Relaxed structures from a DFT study of the reaction GeH3* + H* → GeH2* + H2(g) (elimination from an adsorbed fragment; the group's H leaves with the other site's H) at the two atoms of one dimer (Ge-GeH3 and Ge-H) on otherwise H-covered Si(001)-2×1

They can include metastable forms and reference structures, such as a clean host or a free molecule. Learned potentials proposed many of the starting structures, and made any amorphous part.

A slab (Ge3H50Si110), relaxed in r2SCAN+rVV10 with the first 64 atoms held:
163
Lattice="15.3748 0 0 0 15.3748 0 0 0 27.5" pbc="T T F"
H 1.922 0.789 6
H 5.766 0.789 6
H 9.609 0.789 6
H 13.453 0.789 6
H 1.922 3.055 6
H 5.766 3.055 6
H 9.609 3.055 6
H 13.453 3.055 6
H 1.922 4.633 6
H 5.766 4.633 6
H 9.609 4.633 6
H 13.453 4.633 6
H 1.922 6.899 6
H 5.766 6.899 6
H 9.609 6.899 6
H 13.453 6.899 6
H 1.922 8.476 6
H 5.766 8.476 6
H 9.609 8.476 6
H 13.453 8.476 6
H 1.922 10.742 6
H 5.766 10.742 6
H 9.609 10.742 6
H 13.453 10.742 6
H 1.922 12.32 6
H 5.766 12.32 6
H 9.609 12.32 6
H 13.453 12.32 6
H 1.922 14.586 6
H 5.766 14.586 6
H 9.609 14.586 6
H 13.453 14.586 6
Si 1.922 1.922 6.968
Si 5.766 1.922 6.968
Si 9.609 1.922 6.968
Si 13.453 1.922 6.968
Si 1.922 5.766 6.968
Si 5.766 5.766 6.968
Si 9.609 5.766 6.968
Si 13.453 5.766 6.968
Si 1.922 9.609 6.968
Si 5.766 9.609 6.968
Si 9.609 9.609 6.968
Si 13.453 9.609 6.968
Si 1.922 13.453 6.968
Si 5.766 13.453 6.968
Si 9.609 13.453 6.968
Si 13.453 13.453 6.968
Si 0 1.922 8.327
Si 3.844 1.922 8.327
Si 7.687 1.922 8.327
Si 11.531 1.922 8.327
Si 0 5.766 8.327
Si 3.844 5.766 8.327
Si 7.687 5.766 8.327
Si 11.531 5.766 8.327
Si 0 9.609 8.327
Si 3.844 9.609 8.327
Si 7.687 9.609 8.327
Si 11.531 9.609 8.327
Si 0 13.453 8.327
Si 3.844 13.453 8.327
Si 7.687 13.453 8.327
Si 11.531 13.453 8.327
Si 3.876 0 9.683
Si 7.654 0 9.683
Si 11.565 0 9.683
Si 15.342 0 9.684
Si 3.876 3.843 9.683
Si 7.655 3.844 9.684
Si 11.563 3.843 9.683
Si 15.343 3.843 9.683
Si 3.877 7.687 9.685
Si 7.656 7.687 9.687
Si 11.562 7.687 9.686
Si 15.341 7.687 9.685
Si 3.876 11.532 9.683
Si 7.655 11.531 9.684
Si 11.564 11.532 9.683
Si 15.343 11.532 9.683
Si 1.922 0 10.958
Si 9.61 0 10.955
Si 1.922 3.843 10.958
Si 9.609 3.844 10.959
Si 1.922 7.687 10.959
Si 9.609 7.687 10.966
Si 1.922 11.531 10.958
Si 9.61 11.531 10.959
Si 5.764 0 11.124
Si 13.453 0 11.125
Si 5.764 3.842 11.124
Si 13.454 3.84 11.122
Si 5.767 7.687 11.129
Si 13.451 7.687 11.128
Si 5.764 11.532 11.124
Si 13.454 11.534 11.122
Si 1.922 1.922 12.274
Si 9.609 1.921 12.272
Si 1.922 5.765 12.275
Si 9.609 5.763 12.28
Si 1.922 9.609 12.274
Si 9.61 9.612 12.28
Si 1.922 13.453 12.274
Si 9.609 13.454 12.272
Si 5.764 1.921 12.526
Si 13.453 1.921 12.527
Si 5.763 5.762 12.528
Si 13.454 5.759 12.524
Si 5.763 9.612 12.528
Si 13.455 9.616 12.524
Si 5.764 13.453 12.526
Si 13.453 13.454 12.526
Si 0.109 1.921 13.767
Si 3.734 1.922 13.768
Si 7.796 1.916 13.764
Si 11.421 1.916 13.765
Si 7.792 5.744 13.765
Si 11.428 5.737 13.765
Si 0.108 5.762 13.766
Si 3.733 5.765 13.77
Si 0.108 9.611 13.765
Si 3.733 9.609 13.771
Si 7.793 9.631 13.764
Si 11.428 9.637 13.765
Si 0.109 13.452 13.767
Si 3.734 13.452 13.768
Si 7.796 13.458 13.764
Si 11.421 13.458 13.765
Si 0.717 0 14.986
Si 3.126 0 14.987
Si 8.404 0 14.986
Si 10.812 0 14.987
Si 0.717 3.843 14.988
Si 3.125 3.843 14.989
Si 8.402 3.83 14.989
Si 10.811 3.829 14.991
Si 0.71 7.687 14.982
Si 3.116 7.687 14.986
Ge 8.361 7.688 15.045
Ge 10.855 7.687 15.023
Si 0.717 11.531 14.987
Si 3.125 11.532 14.989
Si 8.402 11.545 14.989
Si 10.812 11.545 14.991
H 0.181 -0.001 16.38
H 3.661 0 16.381
H 7.866 0 16.379
H 11.35 0 16.379
H 0.18 3.843 16.382
H 3.66 3.843 16.383
H 7.863 3.826 16.382
H 11.35 3.831 16.384
H 0.174 7.686 16.376
H 3.635 7.687 16.386
H 0.18 11.53 16.381
H 3.66 11.532 16.383
H 7.863 11.547 16.381
H 11.35 11.543 16.384
H 11.409 7.687 16.457
H 5.994 7.717 17.304
Ge 7.52 7.688 17.307
H 7.99 6.433 18.035
H 8.037 8.915 18.052

A slab (Ge3H48Si110), relaxed in r2SCAN+rVV10 with the first 64 atoms held:
161
Lattice="15.3748 0 0 0 15.3748 0 0 0 27.5" pbc="T T F"
H 1.922 0.789 6
H 5.766 0.789 6
H 9.609 0.789 6
H 13.453 0.789 6
H 1.922 3.055 6
H 5.766 3.055 6
H 9.609 3.055 6
H 13.453 3.055 6
H 1.922 4.633 6
H 5.766 4.633 6
H 9.609 4.633 6
H 13.453 4.633 6
H 1.922 6.899 6
H 5.766 6.899 6
H 9.609 6.899 6
H 13.453 6.899 6
H 1.922 8.476 6
H 5.766 8.476 6
H 9.609 8.476 6
H 13.453 8.476 6
H 1.922 10.742 6
H 5.766 10.742 6
H 9.609 10.742 6
H 13.453 10.742 6
H 1.922 12.32 6
H 5.766 12.32 6
H 9.609 12.32 6
H 13.453 12.32 6
H 1.922 14.586 6
H 5.766 14.586 6
H 9.609 14.586 6
H 13.453 14.586 6
Si 1.922 1.922 6.968
Si 5.766 1.922 6.968
Si 9.609 1.922 6.968
Si 13.453 1.922 6.968
Si 1.922 5.766 6.968
Si 5.766 5.766 6.968
Si 9.609 5.766 6.968
Si 13.453 5.766 6.968
Si 1.922 9.609 6.968
Si 5.766 9.609 6.968
Si 9.609 9.609 6.968
Si 13.453 9.609 6.968
Si 1.922 13.453 6.968
Si 5.766 13.453 6.968
Si 9.609 13.453 6.968
Si 13.453 13.453 6.968
Si 0 1.922 8.327
Si 3.844 1.922 8.327
Si 7.687 1.922 8.327
Si 11.531 1.922 8.327
Si 0 5.766 8.327
Si 3.844 5.766 8.327
Si 7.687 5.766 8.327
Si 11.531 5.766 8.327
Si 0 9.609 8.327
Si 3.844 9.609 8.327
Si 7.687 9.609 8.327
Si 11.531 9.609 8.327
Si 0 13.453 8.327
Si 3.844 13.453 8.327
Si 7.687 13.453 8.327
Si 11.531 13.453 8.327
Si 3.877 0 9.685
Si 7.656 0 9.684
Si 11.565 0 9.683
Si 15.342 0 9.683
Si 3.874 3.842 9.681
Si 7.658 3.844 9.684
Si 11.567 3.843 9.683
Si 15.339 3.844 9.685
Si 3.876 7.687 9.685
Si 7.656 7.687 9.684
Si 11.567 7.687 9.684
Si 15.338 7.687 9.686
Si 3.874 11.532 9.682
Si 7.658 11.531 9.684
Si 11.566 11.532 9.683
Si 15.339 11.531 9.685
Si 1.922 0 10.958
Si 9.611 0 10.958
Si 1.921 3.843 10.957
Si 9.613 3.847 10.96
Si 1.92 7.687 10.958
Si 9.61 7.687 10.96
Si 1.921 11.532 10.957
Si 9.613 11.528 10.96
Si 5.766 0 11.126
Si 13.455 0 11.124
Si 5.764 3.838 11.119
Si 13.45 3.847 11.129
Si 5.767 7.688 11.125
Si 13.451 7.688 11.133
Si 5.764 11.537 11.119
Si 13.451 11.528 11.129
Si 1.921 1.922 12.274
Si 9.615 1.923 12.273
Si 1.917 5.765 12.273
Si 9.647 5.771 12.278
Si 1.918 9.61 12.274
Si 9.647 9.604 12.277
Si 1.921 13.453 12.275
Si 9.615 13.453 12.273
Si 5.767 1.922 12.529
Si 13.451 1.921 12.525
Si 5.759 5.759 12.519
Si 13.425 5.765 12.534
Si 5.759 9.616 12.519
Si 13.425 9.61 12.534
Si 5.767 13.453 12.529
Si 13.451 13.454 12.525
Si 7.801 5.707 13.732
Si 7.802 9.668 13.732
Si 0.107 1.921 13.766
Si 3.735 1.921 13.767
Si 7.801 1.916 13.765
Si 11.424 1.925 13.769
Si 0.095 5.76 13.757
Si 3.733 5.76 13.77
Si 11.416 5.839 13.82
Si 11.416 9.537 13.82
Si 0.096 9.614 13.757
Si 3.733 9.615 13.77
Si 0.107 13.453 13.766
Si 3.735 13.453 13.768
Si 7.801 13.459 13.765
Si 11.424 13.45 13.769
Ge 8.505 7.688 14.934
Si 0.716 0 14.986
Si 3.125 0 14.987
Si 8.413 0 14.988
Si 10.821 0 14.984
Si 0.712 3.845 14.985
Si 3.121 3.84 14.989
Si 8.431 3.826 14.989
Si 10.84 3.862 14.973
Si 0.693 7.687 14.97
Si 3.103 7.687 14.976
Si 0.712 11.529 14.985
Si 3.121 11.534 14.99
Si 8.431 11.549 14.989
Si 10.84 11.514 14.973
Ge 11.072 7.688 15.415
H 0.182 0 16.38
H 3.661 0 16.381
H 7.872 0 16.38
H 11.352 0 16.38
H 0.178 3.846 16.379
H 3.658 3.845 16.384
H 11.351 3.834 16.377
H 7.871 3.853 16.374
H 0.18 7.687 16.372
H 3.583 7.687 16.391
H 0.178 11.528 16.38
H 3.658 11.531 16.384
H 7.871 11.52 16.374
H 11.351 11.541 16.377
Ge 6.724 7.685 16.453
H 5.947 6.435 16.89
H 5.937 8.93 16.884

A slab (Ge3H48Si110), relaxed in r2SCAN+rVV10 with the first 64 atoms held:
161
Lattice="15.3748 0 0 0 15.3748 0 0 0 27.5" pbc="T T F"
H 1.922 0.789 6
H 5.766 0.789 6
H 9.609 0.789 6
H 13.453 0.789 6
H 1.922 3.055 6
H 5.766 3.055 6
H 9.609 3.055 6
H 13.453 3.055 6
H 1.922 4.633 6
H 5.766 4.633 6
H 9.609 4.633 6
H 13.453 4.633 6
H 1.922 6.899 6
H 5.766 6.899 6
H 9.609 6.899 6
H 13.453 6.899 6
H 1.922 8.476 6
H 5.766 8.476 6
H 9.609 8.476 6
H 13.453 8.476 6
H 1.922 10.742 6
H 5.766 10.742 6
H 9.609 10.742 6
H 13.453 10.742 6
H 1.922 12.32 6
H 5.766 12.32 6
H 9.609 12.32 6
H 13.453 12.32 6
H 1.922 14.586 6
H 5.766 14.586 6
H 9.609 14.586 6
H 13.453 14.586 6
Si 1.922 1.922 6.968
Si 5.766 1.922 6.968
Si 9.609 1.922 6.968
Si 13.453 1.922 6.968
Si 1.922 5.766 6.968
Si 5.766 5.766 6.968
Si 9.609 5.766 6.968
Si 13.453 5.766 6.968
Si 1.922 9.609 6.968
Si 5.766 9.609 6.968
Si 9.609 9.609 6.968
Si 13.453 9.609 6.968
Si 1.922 13.453 6.968
Si 5.766 13.453 6.968
Si 9.609 13.453 6.968
Si 13.453 13.453 6.968
Si 0 1.922 8.327
Si 3.844 1.922 8.327
Si 7.687 1.922 8.327
Si 11.531 1.922 8.327
Si 0 5.766 8.327
Si 3.844 5.766 8.327
Si 7.687 5.766 8.327
Si 11.531 5.766 8.327
Si 0 9.609 8.327
Si 3.844 9.609 8.327
Si 7.687 9.609 8.327
Si 11.531 9.609 8.327
Si 0 13.453 8.327
Si 3.844 13.453 8.327
Si 7.687 13.453 8.327
Si 11.531 13.453 8.327
Si 3.876 0 9.683
Si 7.654 0 9.683
Si 11.564 0 9.683
Si 15.342 0 9.683
Si 3.874 3.842 9.682
Si 7.652 3.842 9.679
Si 11.566 3.841 9.679
Si 15.344 3.843 9.682
Si 3.88 7.687 9.689
Si 7.662 7.687 9.692
Si 11.557 7.687 9.692
Si 15.338 7.687 9.689
Si 3.874 11.532 9.682
Si 7.652 11.533 9.679
Si 11.566 11.533 9.679
Si 15.344 11.532 9.682
Si 9.609 3.839 10.944
Si 9.609 11.536 10.944
Si 1.922 0 10.958
Si 9.609 0 10.957
Si 1.922 3.844 10.958
Si 1.922 7.687 10.959
Si 9.609 7.687 10.985
Si 1.922 11.531 10.958
Si 5.765 0 11.124
Si 13.453 0 11.124
Si 5.763 3.84 11.12
Si 13.455 3.84 11.12
Si 5.772 7.687 11.135
Si 13.446 7.687 11.135
Si 5.763 11.534 11.12
Si 13.455 11.534 11.12
Si 1.922 1.922 12.274
Si 9.609 1.924 12.267
Si 9.609 5.746 12.282
Si 1.922 5.765 12.276
Si 1.922 9.609 12.276
Si 9.609 9.628 12.282
Si 1.922 13.453 12.274
Si 9.609 13.451 12.267
Si 5.763 1.921 12.525
Si 13.455 1.921 12.525
Si 5.763 5.754 12.529
Si 13.455 5.755 12.529
Si 5.763 9.62 12.529
Si 13.455 9.62 12.529
Si 5.764 13.454 12.525
Si 13.455 13.453 12.525
Si 0.11 1.922 13.768
Si 3.734 1.922 13.767
Si 7.797 1.914 13.761
Si 11.421 1.914 13.761
Si 7.795 5.706 13.767
Si 11.423 5.707 13.767
Si 0.11 5.764 13.77
Si 3.734 5.764 13.77
Si 0.11 9.611 13.77
Si 3.734 9.611 13.77
Si 7.795 9.668 13.766
Si 11.423 9.668 13.766
Si 0.109 13.453 13.767
Si 3.734 13.453 13.768
Si 7.797 13.46 13.761
Si 11.421 13.46 13.761
Si 0.717 0 14.986
Si 3.126 0 14.986
Si 8.406 0 14.981
Si 10.813 0 14.981
Si 0.718 3.842 14.989
Si 3.126 3.842 14.989
Si 8.406 3.811 15.009
Si 10.812 3.811 15.009
Si 0.717 7.687 14.988
Si 3.127 7.687 14.988
Ge 8.295 7.687 14.969
Ge 10.924 7.688 14.97
Si 0.718 11.532 14.989
Si 3.126 11.532 14.989
Si 8.406 11.563 15.009
Si 10.813 11.564 15.009
H 0.183 -0.001 16.381
H 3.661 -0.001 16.38
H 7.867 -0.001 16.374
H 11.351 0 16.374
H 0.182 3.841 16.383
H 3.662 3.841 16.383
H 7.86 3.809 16.398
H 11.359 3.81 16.399
H 0.183 7.687 16.382
H 3.661 7.687 16.382
H 0.182 11.533 16.383
H 3.662 11.534 16.383
H 7.86 11.564 16.399
H 11.359 11.565 16.399
Ge 9.608 7.689 16.987
H 9.609 6.416 17.828
H 9.608 8.961 17.83
